Relaxed structures from a DFT study of these cases:
- an O vacancy near the interface of amorphous Al2O3 on amorphous InGaZn4O7
- an O vacancy with added S near the interface of amorphous Al2O3 on amorphous InGaZn4O7

They can include metastable forms and reference structures, such as a clean host or a free molecule. Learned potentials proposed many of the starting structures, and made any amorphous part.

A periodic cell (Al52Ga11In11O154SZn44), relaxed in HSE06:
273
Lattice="11 0 0 0 11 0 0 0 25.5228" pbc="T T T"
Al 3.618 1.357 0.029
Zn 3.569 4.404 0.036
Zn 0.551 1.343 0.182
O 5.522 3.903 0.162
O 8.551 7.756 0.167
Al 10.685 4.591 0.338
Zn 2.226 6.991 0.384
Zn 10.508 7.911 0.422
Zn 5.085 8.644 0.375
Ga 6.646 0.503 0.495
O 6.997 9.734 0.574
In 7.566 5.824 0.659
O 3.2 8.852 0.778
Zn 8.624 2.3 1.415
O 2.992 5.615 1.423
O 6.015 7.201 1.416
O 3.956 1.873 1.685
O 10.433 1.556 1.826
O 6.872 1.37 2.098
O 7.773 3.988 2.059
O 10.863 4.479 2.123
O 0.874 7.599 2.084
In 7.748 8.449 2.103
In 5.72 3.198 2.248
Zn 4.46 6.526 2.365
Zn 1.363 5.7 2.573
O 8.684 6.598 2.557
Zn 2.358 8.905 2.621
Zn 10.732 10.891 2.795
O 9.535 9.364 2.927
Ga 3.051 0.959 3.031
O 1.682 10.69 3.016
Zn 0.343 2.787 3.148
O 4.885 4.879 3.289
Zn 10.478 7.688 3.518
In 8.954 4.824 3.629
O 3.793 7.908 3.61
O 6.951 9.573 3.622
O 4.407 0.007 3.808
Zn 6.311 0.63 3.829
O 2.183 2.447 3.79
O 5.518 2.538 4.349
O 1.966 5.446 4.439
Zn 5.273 8.95 4.418
In 3.462 3.853 4.608
Ga 8.638 9.997 4.575
O 10.215 3.379 4.686
O 10.271 0.144 4.775
Zn 5.759 5.729 4.815
O 0.92 8.353 4.835
O 9.977 6.278 5.031
Zn 2.607 7.299 5.064
O 7.665 0.414 5.328
O 7.582 5.019 5.26
Zn 0.982 10.291 5.26
O 6.351 7.373 5.547
Zn 4.269 0.504 5.684
In 0.402 4.813 5.736
O 8.93 8.604 5.742
Zn 9.426 1.558 5.884
Ga 8.119 6.85 5.901
O 4.647 4.648 6.063
O 2.424 0.242 6.18
In 6.451 3.224 6.153
O 5.059 9.752 6.175
In 10.736 7.898 6.574
O 1.823 3.589 6.688
O 3.264 7.711 6.828
Zn 6.621 10.809 6.883
O 5.375 1.464 7
Zn 1.537 1.673 7.009
O 8.187 2.446 7.1
Zn 5.349 8.145 7.206
O 0.579 6.146 7.428
O 0.761 9.469 7.382
Zn 2.822 9.589 7.387
O 10.718 1.475 7.555
O 8.752 6.908 7.718
Zn 4.719 5.137 7.941
O 6.281 4.048 8.152
Zn 2.344 6.785 8.22
O 6.746 9.631 8.411
Zn 4.233 1.168 8.548
Zn 9.703 2.844 8.489
Ga 1.997 3.837 8.539
O 5.648 6.768 8.509
Zn 0.047 10.809 8.565
Zn 6.993 2.365 8.774
O 2.586 2.128 8.92
Zn 7.343 5.59 8.857
O 3.857 10.285 8.886
Zn 10.301 5.691 8.981
O 3.164 5.117 9.102
In 8.291 8.492 9.117
O 8.849 4.436 9.312
O 0.455 4.003 9.473
O 9.541 10.059 9.613
O 5.686 1.379 9.893
O 2.419 7.703 9.857
O 8.587 1.986 9.998
Zn 5.741 10.284 10.079
O 1.188 10.921 10.151
O 10.518 7.062 10.326
Zn 5.514 7.36 10.326
O 7.558 7.054 10.43
In 2.866 9.608 10.642
Ga 8.66 0.331 10.77
In 2.081 1.659 10.951
Ga 8.473 3.575 11.081
Ga 1.169 7.227 11.087
O 6.656 3.861 11.163
Zn 3.511 5.125 11.168
O 4.799 8.907 11.241
Zn 10.828 9.874 11.304
O 7.282 10.315 11.293
Ga 5.469 2.435 11.377
Zn 0.429 4.402 11.436
O 3.774 3.196 11.573
Zn 9.05 6.982 11.735
O 3.353 0.291 11.828
O 4.962 6.216 11.849
O 9.584 4.84 11.864
O 9.96 0.412 12.034
O 1.258 8.793 12.032
O 1.764 5.747 12.068
O 0.777 2.657 12.196
Zn 6.603 5.429 12.463
O 9.46 8.708 12.619
O 8.467 2.4 12.811
O 5.672 1.344 12.935
Zn 4.743 7.88 12.967
Zn 7.752 9.56 12.993
Ga 10.231 1.915 13.087
Al 4.095 0.523 13.375
O 8.061 6.353 13.552
Zn 4.123 3.379 13.69
Zn 0.064 8.601 13.671
Zn 9.619 5.242 13.809
O 3.038 7.544 13.901
Ga 7.157 1.914 14.053
Al 2.001 6.1 14.086
O 6.401 8.427 14.098
Zn 1.556 2.639 14.242
S 6.216 4.017 14.182
O 0.217 6.687 14.222
O 3.263 1.727 14.254
O 2.637 4.445 14.288
O 0.191 1.204 14.427
O 10.494 3.71 14.423
O 4.227 10.005 14.352
O 7.229 10.811 14.581
O 1.249 9.628 14.864
Al 7.569 7.327 14.976
Al 2.87 8.928 14.97
Al 5.801 9.842 15.252
Al 0.353 10.98 15.591
O 7.875 1.875 15.847
O 9.043 7.813 15.871
O 4.278 5.75 16.032
O 1.791 6.06 16.016
Al 0.153 6.749 16.049
O 9.7 10.394 15.991
Al 8.139 0.178 16.081
Al 10.754 3.805 16.132
Al 2.978 4.426 16.174
O 6.751 6.435 16.23
O 1.48 3.257 16.291
O 4.562 3.336 16.332
Al 5.804 4.845 16.273
O 5.35 0.212 16.561
O 10.096 5.447 16.604
O 3.175 8.451 16.623
O 6.396 8.963 16.683
Al 9.711 8.949 17.014
O 0.878 0.561 17.08
Al 4.835 1.825 17.149
O 7.368 4.215 17.09
O 0.319 8.209 17.093
O 9.846 2.953 17.302
Al 3.448 6.514 17.422
Al 7.965 2.577 17.549
Al 1.605 2.009 17.57
Al 8.587 5.372 17.609
Al 6.406 7.479 17.781
Al 1.905 8.68 17.849
O 7.73 10.977 17.797
O 3.272 1.523 17.96
O 2.998 4.773 17.959
Al 6.062 10.265 17.992
O 6.185 2.324 18.25
O 5.024 6.522 18.413
O 7.778 6.628 18.572
O 2.414 7.241 18.661
O 9.489 9.441 18.705
O 2.187 10.058 18.866
O 1.091 2.945 18.969
O 8.797 1.905 19.103
Al 10.195 3.094 19.14
O 5.921 8.815 19.052
O 9.181 4.609 19.166
O 5.075 0.133 19.345
Al 8.937 0.148 19.274
Al 3.315 0.347 19.275
Al 2.497 4.203 19.513
Al 5.746 3.111 19.744
O 3.946 3.126 20.114
O 6.447 4.71 20.081
O 1.123 5.312 20.097
Al 5.179 5.944 20.076
Al 10.002 8.525 20.101
Al 8.159 5.658 20.182
O 0.723 8.422 20.192
O 10.668 0.261 20.291
Al 2.014 6.976 20.357
O 9.303 7.03 20.491
Al 1.173 10.157 20.453
O 3.563 5.595 20.647
Al 5.025 8.657 20.575
O 7.75 10.81 20.585
O 2.442 0.43 20.815
Al 6.1 0.355 20.875
O 10.521 3.036 20.975
O 3.305 8.35 20.997
O 5.897 2.076 21.167
O 5.847 7.173 21.185
Al 0.562 4.369 21.44
Al 10.742 1.434 21.692
O 9.526 9.208 21.68
O 5.298 9.993 21.669
Al 4.247 2.642 21.856
O 2.185 3.77 22.047
O 8.367 5.569 22.048
O 1.834 6.65 22.156
Al 9.023 7.311 22.215
Al 8.399 10.494 22.253
O 0.944 10.094 22.388
O 9.231 1.134 22.544
Al 3.279 5.346 22.513
Al 2.345 0.333 22.605
O 3.956 1.159 22.785
O 4.708 4.091 22.823
Al 2.978 8.075 22.762
O 6.832 0.331 23.009
O 1.064 1.632 22.95
O 10.782 4.827 22.976
O 7.622 7.959 23.007
Al 5.97 7.229 23.082
O 4.212 6.832 23.166
Al 8.955 4.594 23.35
O 10.434 7.504 23.292
O 7.553 3.392 23.401
Al 10.61 9.322 23.386
Al 5.064 10.57 23.392
O 3.258 9.852 23.492
Al 7.891 1.673 23.552
Al 0.82 6.365 23.665
Al 1.644 3.28 23.778
O 8.957 9.955 23.918
Al 6.04 4.232 23.997
O 2.274 5.098 24.09
O 5.747 8.873 24.093
O 6.537 5.891 24.209
O 1.937 7.876 24.229
Al 7.688 8.896 24.559
O 3.016 2.749 24.762
Al 2.118 9.579 25.007
O 5.046 0.416 25.085
O 0.392 3.174 25.103
O 9.072 4.745 25.13
O 0.296 9.546 25.095
O 8.011 1.486 25.272
O 0.339 6.157 25.427
O 2.174 0.332 25.483

A periodic cell (Al52Ga11In11O154SZn44), relaxed in HSE06:
273
Lattice="11 0 0 0 11 0 0 0 25.5228" pbc="T T T"
Al 3.627 1.362 0.017
Zn 3.577 4.404 0.041
Zn 0.556 1.355 0.16
O 5.527 3.907 0.167
O 8.56 7.764 0.168
Al 10.691 4.601 0.33
Zn 2.243 6.981 0.356
Zn 10.515 7.918 0.437
Zn 5.089 8.643 0.364
Ga 6.648 0.503 0.498
O 7.003 9.735 0.571
In 7.569 5.824 0.666
O 3.202 8.854 0.769
Zn 8.617 2.306 1.413
O 2.991 5.62 1.422
O 6 7.204 1.411
O 3.957 1.873 1.676
O 10.431 1.555 1.802
O 6.871 1.358 2.105
O 7.767 3.977 2.062
O 10.868 4.48 2.11
O 0.857 7.606 2.104
In 7.736 8.44 2.102
In 5.721 3.194 2.261
Zn 4.459 6.521 2.376
O 8.64 6.574 2.541
Zn 1.356 5.705 2.565
Zn 2.363 8.894 2.596
Zn 10.676 10.888 2.749
O 9.524 9.338 2.931
Ga 3.046 0.964 3.014
O 1.659 10.682 3.014
Zn 0.324 2.793 3.14
O 4.866 4.871 3.3
In 8.923 4.824 3.644
Zn 10.48 7.684 3.559
O 3.774 7.905 3.615
O 6.939 9.562 3.625
O 4.381 0.009 3.812
Zn 6.295 0.63 3.845
O 2.168 2.439 3.774
O 5.536 2.529 4.346
O 1.947 5.452 4.436
Zn 5.267 8.93 4.423
In 3.425 3.85 4.621
Ga 8.623 9.976 4.584
O 10.252 0.133 4.75
O 10.192 3.379 4.669
Zn 5.747 5.71 4.832
O 0.899 8.37 4.889
O 9.952 6.281 5.026
Zn 2.588 7.299 5.076
Zn 1.03 10.322 5.063
O 7.65 0.385 5.348
O 7.566 5.008 5.286
O 6.333 7.356 5.57
Zn 4.218 0.469 5.696
In 0.372 4.812 5.724
O 8.91 8.591 5.762
Zn 9.393 1.514 5.904
Ga 8.098 6.832 5.957
O 4.631 4.62 6.066
O 2.362 0.173 6.172
In 6.436 3.203 6.171
O 5.025 9.732 6.169
O 1.784 3.55 6.643
In 10.703 7.928 6.628
O 3.256 7.668 6.842
Zn 6.588 10.783 6.89
O 5.343 1.439 6.986
Zn 1.504 1.625 7.019
O 8.168 2.426 7.118
Zn 5.328 8.124 7.21
O 0.534 6.124 7.419
Zn 2.788 9.55 7.396
O 10.68 1.396 7.551
O 0.812 9.284 7.636
O 8.704 6.899 7.775
Zn 4.681 5.118 7.941
O 6.243 4.032 8.169
Zn 2.265 6.772 8.217
O 6.66 9.584 8.408
Zn 9.719 2.798 8.511
Ga 1.977 3.81 8.497
Zn 4.239 1.161 8.559
O 5.591 6.764 8.558
Zn 0.011 10.746 8.57
O 2.553 2.083 8.84
Zn 6.995 2.369 8.806
Zn 10.235 5.667 8.95
O 3.808 10.282 8.896
Zn 7.264 5.535 8.992
O 3.112 5.098 9.073
In 8.1 8.415 9.249
O 8.826 4.377 9.327
O 0.425 3.932 9.432
O 9.484 9.956 9.582
O 5.694 1.341 9.911
O 2.638 7.621 9.906
O 8.586 1.927 10.015
Zn 5.674 10.247 10.088
Zn 4.804 7.332 10.184
O 1.116 10.938 10.187
O 10.659 6.957 10.325
O 7.593 6.865 10.546
Ga 8.613 0.243 10.706
In 2.797 9.662 10.659
In 2.084 1.681 10.906
Ga 8.466 3.532 11.1
O 6.643 3.833 11.134
Ga 1.294 7.164 11.087
Zn 10.763 9.757 11.247
O 7.278 10.159 11.229
Zn 3.495 4.987 11.311
O 4.717 8.931 11.265
Ga 5.428 2.43 11.381
O 3.711 3.102 11.435
Zn 0.393 4.392 11.389
Zn 9.178 6.912 11.725
O 3.34 0.315 11.827
O 4.88 6.217 11.813
O 9.572 4.815 11.874
O 9.852 0.262 12.043
O 1.276 8.761 11.975
O 0.716 2.623 12.135
O 1.768 5.684 12.103
Zn 6.671 5.613 12.213
O 9.505 8.65 12.591
O 8.518 2.405 12.814
O 5.659 1.384 12.975
Ga 10.243 1.77 12.98
Zn 4.772 7.883 12.961
Zn 7.804 9.533 12.981
Al 4.068 0.537 13.376
O 8.1 6.374 13.56
Zn 0.111 8.606 13.655
Zn 9.58 5.203 13.826
O 3.058 7.543 13.903
Ga 7.179 1.986 14.046
Zn 4.263 3.29 14.088
S 6.318 4.143 14.072
Al 2.026 6.092 14.092
O 6.421 8.432 14.086
Zn 1.514 2.741 14.177
O 0.277 6.733 14.244
O 3.193 1.711 14.257
O 2.705 4.45 14.296
O 4.247 10.019 14.345
O 0.171 1.254 14.412
O 10.643 3.843 14.464
O 7.267 10.807 14.561
O 1.287 9.672 14.82
Al 7.601 7.346 14.968
Al 2.894 8.94 14.959
Al 5.829 9.857 15.229
Al 0.389 0.018 15.56
O 7.877 1.899 15.83
O 9.054 7.86 15.87
O 1.824 6.046 16.041
O 9.738 10.434 15.98
Al 8.167 0.2 16.053
O 4.321 5.747 16.058
Al 0.196 6.775 16.053
O 4.594 3.312 16.226
Al 10.816 3.876 16.173
Al 2.972 4.465 16.197
Al 5.875 4.882 16.208
O 6.783 6.473 16.236
O 1.521 3.283 16.317
O 5.376 0.237 16.542
O 3.195 8.461 16.614
O 10.136 5.504 16.662
O 6.386 8.981 16.678
Al 9.747 8.987 16.999
O 0.922 0.576 17.057
Al 4.86 1.836 17.138
O 7.404 4.243 17.06
O 0.356 8.248 17.072
O 9.87 2.989 17.292
Al 3.49 6.531 17.438
Al 7.993 2.606 17.53
Al 1.632 2.022 17.567
Al 8.611 5.401 17.62
Al 6.431 7.511 17.786
Al 1.934 8.701 17.842
O 7.755 10.994 17.773
O 3.304 1.553 17.96
O 3.069 4.769 17.982
Al 6.085 10.287 17.975
O 6.196 2.372 18.228
O 5.038 6.584 18.438
O 7.787 6.643 18.585
O 2.422 7.25 18.652
O 9.513 9.456 18.696
O 2.216 10.077 18.861
O 1.11 2.951 18.973
O 8.816 1.918 19.08
Al 10.21 3.107 19.136
O 5.969 8.853 19.061
O 9.182 4.615 19.173
O 5.101 0.165 19.329
Al 8.955 0.161 19.258
Al 3.34 0.37 19.273
Al 2.519 4.208 19.528
Al 5.758 3.125 19.74
O 3.962 3.124 20.128
O 6.453 4.724 20.078
O 1.136 5.324 20.086
Al 5.192 5.961 20.08
Al 10.017 8.536 20.094
Al 8.167 5.671 20.186
O 0.74 8.44 20.185
O 10.687 0.279 20.286
Al 2.025 6.989 20.349
Al 1.19 10.174 20.445
O 9.33 7.035 20.491
O 3.577 5.599 20.648
Al 5.049 8.667 20.567
O 7.774 10.83 20.576
O 2.462 0.442 20.813
Al 6.122 0.365 20.864
O 10.53 3.051 20.972
O 3.326 8.355 20.988
O 5.927 2.087 21.161
O 5.865 7.185 21.188
Al 0.564 4.392 21.433
Al 10.755 1.449 21.688
O 9.536 9.219 21.672
O 5.309 10.01 21.656
Al 4.285 2.643 21.86
O 2.181 3.794 22.043
O 8.367 5.585 22.047
O 1.843 6.662 22.148
Al 9.035 7.326 22.211
Al 8.416 10.509 22.247
O 0.955 10.107 22.386
O 9.245 1.149 22.545
Al 3.287 5.354 22.511
Al 2.36 0.343 22.6
O 3.974 1.167 22.786
O 4.718 4.097 22.827
Al 2.991 8.084 22.752
O 1.08 1.643 22.945
O 6.846 0.339 23.001
O 10.782 4.85 22.968
O 7.635 7.967 23.01
Al 5.982 7.237 23.082
O 4.222 6.84 23.163
Al 8.956 4.609 23.348
O 10.443 7.519 23.288
O 7.56 3.402 23.401
Al 10.621 9.333 23.385
Al 5.078 10.577 23.384
O 3.269 9.861 23.485
Al 7.9 1.683 23.551
Al 0.824 6.379 23.656
Al 1.654 3.292 23.768
O 8.97 9.967 23.914
Al 6.048 4.24 24.004
O 2.284 5.112 24.09
O 5.755 8.882 24.085
O 6.544 5.899 24.213
O 1.945 7.888 24.218
Al 7.704 8.904 24.559
O 3.022 2.757 24.756
Al 2.124 9.585 24.998
O 5.054 0.42 25.079
O 0.397 3.186 25.087
O 9.077 4.754 25.127
O 0.304 9.553 25.097
O 8.01 1.491 25.271
O 0.349 6.169 25.422
O 2.18 0.338 25.48

A periodic cell (Al52Ga11In11O154SZn44, charge +3, net moment 1 μB), relaxed in HSE06:
273
Lattice="11 0 0 0 11 0 0 0 25.5228" pbc="T T T"
Al 3.679 1.391 0.013
Zn 3.65 4.44 0.021
O 5.605 3.96 0.143
Zn 0.608 1.377 0.152
O 8.599 7.772 0.157
Al 10.745 4.619 0.339
Zn 2.288 7.006 0.364
Zn 10.558 7.922 0.382
Zn 5.142 8.669 0.364
Ga 6.698 0.522 0.494
In 7.607 5.841 0.635
O 7.047 9.753 0.575
O 3.257 8.871 0.77
Zn 8.668 2.337 1.38
O 3.04 5.63 1.416
O 6.063 7.22 1.403
O 4.009 1.909 1.673
O 10.471 1.581 1.789
O 7.811 4.012 2.035
O 6.924 1.386 2.099
O 10.899 4.503 2.123
O 0.914 7.62 2.069
In 7.774 8.461 2.101
In 5.776 3.214 2.222
Zn 4.509 6.545 2.341
Zn 1.403 5.719 2.546
O 8.731 6.621 2.559
Zn 2.4 8.908 2.591
Zn 10.695 10.911 2.722
O 9.553 9.365 2.949
Ga 3.09 0.981 2.99
O 1.696 10.71 2.986
Zn 0.357 2.807 3.133
O 4.934 4.89 3.262
Zn 10.497 7.673 3.457
In 8.961 4.836 3.614
O 3.823 7.91 3.6
O 6.979 9.574 3.642
O 4.42 0.013 3.799
Zn 6.342 0.629 3.812
O 2.199 2.441 3.78
O 5.53 2.529 4.336
O 1.973 5.457 4.428
Zn 5.283 8.967 4.405
In 3.485 3.875 4.521
Ga 8.671 9.992 4.596
O 10.21 3.397 4.67
O 10.293 0.162 4.751
Zn 5.782 5.751 4.793
O 0.978 8.411 4.801
O 9.973 6.338 5.03
Zn 2.644 7.29 5.043
Zn 1.103 10.376 4.978
O 7.592 5.019 5.261
O 7.675 0.399 5.355
O 6.373 7.383 5.554
Zn 4.27 0.521 5.664
In 0.384 4.847 5.705
O 8.936 8.643 5.846
Zn 9.399 1.557 5.857
Ga 8.146 6.859 5.899
O 4.64 4.649 6.015
In 6.433 3.243 6.119
O 2.399 0.228 6.157
O 4.988 9.729 6.185
In 10.807 7.978 6.495
O 1.721 3.58 6.689
O 3.261 7.655 6.836
Zn 1.462 1.667 6.917
Zn 6.603 10.723 6.851
O 5.388 1.431 7.022
O 8.17 2.466 7.1
Zn 5.332 8.081 7.18
Zn 2.855 9.573 7.298
O 0.492 6.174 7.423
O 10.669 1.431 7.558
O 0.861 9.289 7.624
O 8.614 6.806 7.758
Zn 4.605 5.106 7.885
O 6.157 3.979 8.174
Zn 2.217 6.867 8.222
O 6.724 9.544 8.391
Zn 4.16 1.177 8.512
Zn 9.657 2.818 8.481
Ga 1.867 3.824 8.52
O 5.561 6.71 8.528
Zn 0.018 10.756 8.477
Zn 6.899 2.246 8.643
Zn 7.227 5.558 8.7
O 2.513 2.127 8.903
Zn 10.179 5.718 8.902
O 3.816 10.278 8.878
O 3.031 5.135 9.025
In 8.24 8.382 9.153
O 8.722 4.426 9.272
O 0.324 4.013 9.468
O 9.467 10.031 9.582
O 5.652 1.335 9.874
O 2.283 7.642 9.961
Zn 5.609 10.179 9.963
O 8.512 1.959 10.061
O 1.131 10.918 10.14
Zn 5.46 7.287 10.348
O 10.278 7.043 10.359
O 7.448 7.013 10.539
In 2.797 9.565 10.584
Ga 8.466 0.235 10.652
In 2.035 1.646 10.915
Ga 8.329 3.643 10.922
Zn 3.338 5.246 10.971
Ga 0.935 7.222 11.097
O 4.692 8.825 11.216
Zn 10.798 9.974 11.165
O 7.119 10.215 11.228
Ga 5.381 2.361 11.338
O 3.685 3.212 11.379
O 6.575 3.772 11.458
Zn 0.264 4.334 11.458
O 3.337 0.251 11.75
Zn 8.916 6.773 11.831
O 9.415 4.767 11.904
O 4.785 6.135 11.892
O 1.611 5.722 12.021
O 9.562 0.078 12.146
O 0.519 2.496 12.073
O 0.882 8.753 12.088
Zn 6.375 5.397 12.522
Zn 7.558 9.517 12.926
O 5.555 1.399 12.991
Ga 10.085 1.621 12.971
Zn 4.712 7.887 12.967
O 8.432 2.47 13.124
Zn 3.674 3.455 13.284
O 8.887 8.129 13.324
Al 3.957 0.524 13.351
Zn 9.022 4.425 13.828
O 7.662 5.77 13.839
O 3.001 7.594 13.839
Zn 10.808 8.547 13.759
Al 1.931 6.178 13.906
O 2.969 1.779 13.97
O 6.301 8.393 14.133
Ga 7.141 1.659 14.165
Zn 1.269 2.624 14.262
O 2.536 4.555 14.267
O 0.32 6.761 14.307
O 10.988 1.134 14.417
O 4.165 10.076 14.391
O 10.628 3.837 14.519
O 7.168 10.796 14.557
S 5.529 3.446 14.741
Al 7.828 7.342 14.784
O 1.168 9.628 14.849
Al 2.797 8.95 14.943
Al 5.771 9.789 15.266
Al 0.257 10.946 15.611
O 4.605 2.871 15.872
O 7.801 1.753 15.954
O 4.448 5.471 15.979
O 9.284 7.638 15.959
Al 2.821 4.532 16.096
O 1.949 6.147 16.132
Al 0.215 6.812 16.081
O 9.623 10.32 16.053
Al 10.815 3.866 16.223
O 6.82 6.808 16.19
Al 7.997 10.987 16.229
O 1.521 3.252 16.281
O 5.354 0.134 16.626
O 3.284 8.446 16.567
O 6.852 9.255 16.69
Al 6.025 5.391 16.764
O 10.358 5.464 16.823
O 0.887 0.585 17.035
O 7.507 4.383 17.046
Al 9.804 8.894 17.081
Al 4.917 1.713 17.244
O 0.458 8.262 17.162
O 9.842 2.989 17.32
Al 3.48 6.524 17.299
Al 1.635 2 17.564
Al 8.021 2.597 17.562
Al 8.822 5.423 17.707
Al 6.657 7.696 17.768
O 3.322 1.579 17.947
O 3.164 4.701 17.879
Al 2.046 8.71 17.886
O 7.732 0.174 17.982
Al 6.141 10.371 18.105
O 6.17 2.548 18.172
O 5.282 6.398 18.195
O 7.91 6.697 18.561
O 2.657 7.273 18.665
O 9.488 9.464 18.727
O 1.14 2.978 18.929
O 2.325 10.121 18.855
O 5.831 8.836 18.952
O 8.824 2.001 19.186
Al 10.251 3.121 19.189
Al 8.997 0.223 19.343
Al 3.393 0.438 19.323
O 9.276 4.653 19.251
O 5.17 0.282 19.371
Al 2.586 4.217 19.463
Al 5.803 3.17 19.778
Al 5.285 5.999 20.003
O 4 3.139 20.097
O 6.539 4.765 20.054
O 1.24 5.332 20.052
O 0.819 8.46 20.107
Al 10.086 8.567 20.107
Al 8.242 5.702 20.24
O 10.732 0.301 20.276
Al 2.123 6.998 20.337
Al 1.253 10.194 20.445
O 9.389 7.073 20.508
O 3.676 5.641 20.58
Al 5.042 8.714 20.575
O 7.804 10.814 20.622
O 2.481 0.5 20.82
Al 6.2 0.439 21.011
O 10.64 3.062 20.99
O 3.338 8.406 20.991
O 5.924 7.244 21.095
O 5.967 2.165 21.194
Al 0.678 4.41 21.426
Al 10.821 1.459 21.711
O 9.635 9.248 21.691
O 5.327 10.04 21.652
Al 4.262 2.704 21.871
O 2.302 3.79 22.033
O 8.435 5.623 22.074
O 1.909 6.664 22.125
Al 9.104 7.358 22.232
Al 8.476 10.503 22.272
O 1.015 10.129 22.368
O 9.297 1.156 22.541
Al 3.374 5.392 22.494
Al 2.407 0.372 22.616
O 4.023 1.191 22.77
O 4.787 4.153 22.8
Al 3.03 8.118 22.755
O 6.874 0.382 22.961
O 1.135 1.668 22.969
O 10.875 4.86 22.954
O 7.681 8.034 22.965
O 4.291 6.891 23.105
Al 6.043 7.282 23.057
Al 9.047 4.62 23.346
O 10.509 7.537 23.304
O 7.634 3.435 23.382
Al 10.685 9.359 23.389
Al 5.103 10.592 23.401
Al 7.951 1.715 23.535
O 3.313 9.887 23.491
Al 0.897 6.388 23.654
Al 1.72 3.325 23.779
O 9.019 9.985 23.931
Al 6.121 4.28 23.972
O 2.361 5.142 24.068
O 5.808 8.912 24.081
O 6.598 5.948 24.18
O 2.001 7.903 24.212
Al 7.746 8.922 24.561
O 3.104 2.788 24.737
Al 2.179 9.609 25.01
O 5.102 0.44 25.078
O 0.472 3.216 25.1
O 9.139 4.773 25.122
O 0.362 9.576 25.092
O 8.045 1.51 25.252
O 0.413 6.176 25.415
O 2.237 0.365 25.482
